Relaxed surfaces of Ag2O3 (Fdd2)

Miller indices refer to the conventional cell with roughly a = 12.9 Å, b = 10.5 Å, c = 3.7 Å. A slab's termination, or an adsorbate's site, needn't be the most stable one. Unless it was free, the lattice is the bulk crystal's, which may come from another functional.

A (110) slab with OH added as an adsorbate (16 Ag, 1 H and 25 O atoms), relaxed in r2SCAN with the first 22 atoms held:
42
Lattice="7.3882 0 0 0 8.317 0 0 0 22.5429" pbc="T T F"
O 2.134 0.926 5.661
O 3.479 3.756 5.963
Ag 3.539 1.858 6.658
Ag 0.712 0.69 6.965
O 4.179 6.457 7.151
O 0.402 6.805 7.182
O 5.234 2.601 7.448
Ag 4.647 4.542 7.366
Ag 0.882 4.713 7.442
O 1.155 2.61 7.553
O 3.248 0.693 8.348
O 6.892 0.637 8.587
Ag 2.899 7.015 8.556
Ag 6.375 7.06 8.586
O 6.049 5.091 8.736
O 2.504 5.079 8.846
Ag 1.901 1.965 9.316
Ag 5.582 1.969 9.328
O 0.667 3.312 10.021
O 4.347 3.312 10.021
O 1.666 7.471 10.021
O 5.092 7.471 10.021
Ag 5.625 4.642 10.704
Ag 1.851 4.704 10.708
O 2.517 1.49 11.19
O 6.114 1.522 11.285
O 6.981 5.968 11.397
Ag 6.441 7.879 11.39
Ag 2.87 7.876 11.486
O 3.241 5.875 11.64
Ag 0.892 2.005 12.637
O 5.336 4.001 12.627
Ag 4.763 2.035 12.678
O 1.343 4.213 12.748
O 0.355 8.224 12.876
O 4.211 0.085 12.983
Ag 3.363 4.392 13.019
Ag 0.584 6.147 13.197
H 3.781 0.014 13.849
O 3.457 2.692 13.984
O 2.879 6.346 14.765
O 1.621 6.378 14.924

A (110) slab with OH added as an adsorbate (16 Ag, 1 H and 25 O atoms), relaxed in r2SCAN with the first 22 atoms held:
42
Lattice="7.3882 0 0 0 8.317 0 0 0 22.5429" pbc="T T F"
O 2.134 0.926 5.661
O 3.479 3.756 5.963
Ag 3.539 1.858 6.658
Ag 0.712 0.69 6.965
O 4.179 6.457 7.151
O 0.402 6.805 7.182
O 5.234 2.601 7.448
Ag 4.647 4.542 7.366
Ag 0.882 4.713 7.442
O 1.155 2.61 7.553
O 3.248 0.693 8.348
O 6.892 0.637 8.587
Ag 2.899 7.015 8.556
Ag 6.375 7.06 8.586
O 6.049 5.091 8.736
O 2.504 5.079 8.846
Ag 1.901 1.965 9.316
Ag 5.582 1.969 9.328
O 0.667 3.312 10.021
O 4.347 3.312 10.021
O 1.666 7.471 10.021
O 5.092 7.471 10.021
Ag 1.929 4.645 10.73
Ag 5.596 4.634 10.718
O 2.515 1.544 11.197
O 6.036 1.548 11.319
O 6.905 5.978 11.434
Ag 2.926 7.93 11.455
Ag 6.371 7.878 11.451
O 3.321 5.926 11.604
Ag 0.844 1.94 12.545
O 5.193 4.002 12.61
O 1.306 4.07 12.568
Ag 4.644 2.039 12.7
O 4.215 0.124 12.874
O 0.36 8.152 12.88
Ag 0.763 6.022 13.017
Ag 3.647 5.053 13.377
O 3.364 2.36 14.259
O 2.226 6.01 14.318
O 3.688 3.601 14.932
H 2.831 3.827 15.339

A (110) slab (16 Ag and 24 O atoms), relaxed in r2SCAN with the first 22 atoms held:
40
Lattice="7.3882 0 0 0 8.317 0 0 0 22.5429" pbc="T T F"
O 2.134 0.926 5.661
O 3.479 3.756 5.963
Ag 3.539 1.858 6.658
Ag 0.712 0.69 6.965
O 4.179 6.457 7.151
O 0.402 6.805 7.182
O 5.234 2.601 7.448
Ag 4.647 4.542 7.366
Ag 0.882 4.713 7.442
O 1.155 2.61 7.553
O 3.248 0.693 8.348
O 6.892 0.637 8.587
Ag 2.899 7.015 8.556
Ag 6.375 7.06 8.586
O 6.049 5.091 8.736
O 2.504 5.079 8.846
Ag 1.901 1.965 9.316
Ag 5.582 1.969 9.328
O 0.667 3.312 10.021
O 4.347 3.312 10.021
O 1.666 7.471 10.021
O 5.092 7.471 10.021
Ag 1.902 4.661 10.725
Ag 5.582 4.654 10.713
O 2.504 1.546 11.196
O 6.045 1.532 11.307
O 6.892 5.986 11.452
Ag 2.899 7.927 11.487
Ag 6.372 7.88 11.458
O 3.252 5.934 11.693
O 1.166 4.02 12.493
Ag 0.88 1.914 12.596
O 5.235 4.024 12.595
Ag 4.649 2.084 12.683
O 4.176 0.169 12.895
O 0.392 8.131 12.868
Ag 0.713 5.94 13.073
Ag 3.539 4.769 13.381
O 3.49 2.877 14.091
O 2.138 5.708 14.376

A (110) slab (16 Ag and 24 O atoms), relaxed in HSE06+D4 with the first 22 atoms held:
40
Lattice="7.3882 0 0 0 8.317 0 0 0 22.5429" pbc="T T F"
O 2.134 0.926 5.661
O 3.479 3.756 5.963
Ag 3.539 1.858 6.658
Ag 0.712 0.69 6.965
O 4.179 6.457 7.151
O 0.402 6.805 7.182
O 5.234 2.601 7.448
Ag 4.647 4.542 7.366
Ag 0.882 4.713 7.442
O 1.155 2.61 7.553
O 3.248 0.693 8.348
O 6.892 0.637 8.587
Ag 2.899 7.015 8.556
Ag 6.375 7.06 8.586
O 6.049 5.091 8.736
O 2.504 5.079 8.846
Ag 1.901 1.965 9.316
Ag 5.582 1.969 9.328
O 0.667 3.312 10.021
O 4.347 3.312 10.021
O 1.666 7.471 10.021
O 5.092 7.471 10.021
Ag 1.895 4.653 10.677
Ag 5.572 4.653 10.694
O 2.405 1.523 11.227
O 5.989 1.499 11.258
Ag 6.367 7.879 11.417
O 6.819 5.982 11.541
Ag 2.861 7.916 11.495
O 3.094 5.936 11.761
Ag 0.764 1.911 12.404
O 1.23 3.9 12.383
O 5.231 4 12.536
Ag 4.639 2.059 12.671
O 0.349 0.046 12.766
O 4.107 0.182 12.909
Ag 0.655 5.677 13.116
Ag 3.544 4.657 13.357
O 3.606 2.853 14.137
O 2.013 5.347 14.387

A (110) slab with OH added as an adsorbate (16 Ag, 1 H and 25 O atoms), relaxed in HSE06+D4 with the first 22 atoms held:
42
Lattice="7.3882 0 0 0 8.317 0 0 0 22.5429" pbc="T T F"
O 2.134 0.926 5.661
O 3.479 3.756 5.963
Ag 3.539 1.858 6.658
Ag 0.712 0.69 6.965
O 4.179 6.457 7.151
O 0.402 6.805 7.182
O 5.234 2.601 7.448
Ag 4.647 4.542 7.366
Ag 0.882 4.713 7.442
O 1.155 2.61 7.553
O 3.248 0.693 8.348
O 6.892 0.637 8.587
Ag 2.899 7.015 8.556
Ag 6.375 7.06 8.586
O 6.049 5.091 8.736
O 2.504 5.079 8.846
Ag 1.901 1.965 9.316
Ag 5.582 1.969 9.328
O 0.667 3.312 10.021
O 4.347 3.312 10.021
O 1.666 7.471 10.021
O 5.092 7.471 10.021
Ag 1.907 4.644 10.691
Ag 5.577 4.637 10.683
O 2.458 1.529 11.19
O 6 1.524 11.281
O 6.834 5.991 11.449
Ag 2.915 7.935 11.431
Ag 6.369 7.882 11.406
O 3.258 5.932 11.579
Ag 0.829 1.926 12.477
O 5.142 4.004 12.527
O 1.253 4.056 12.484
Ag 4.626 2.031 12.647
O 4.181 0.156 12.848
O 0.387 8.186 12.782
Ag 0.738 6.002 12.955
Ag 3.616 5.042 13.297
O 3.377 2.373 14.201
O 2.195 5.975 14.223
O 3.699 3.622 14.829
H 2.876 3.815 15.308
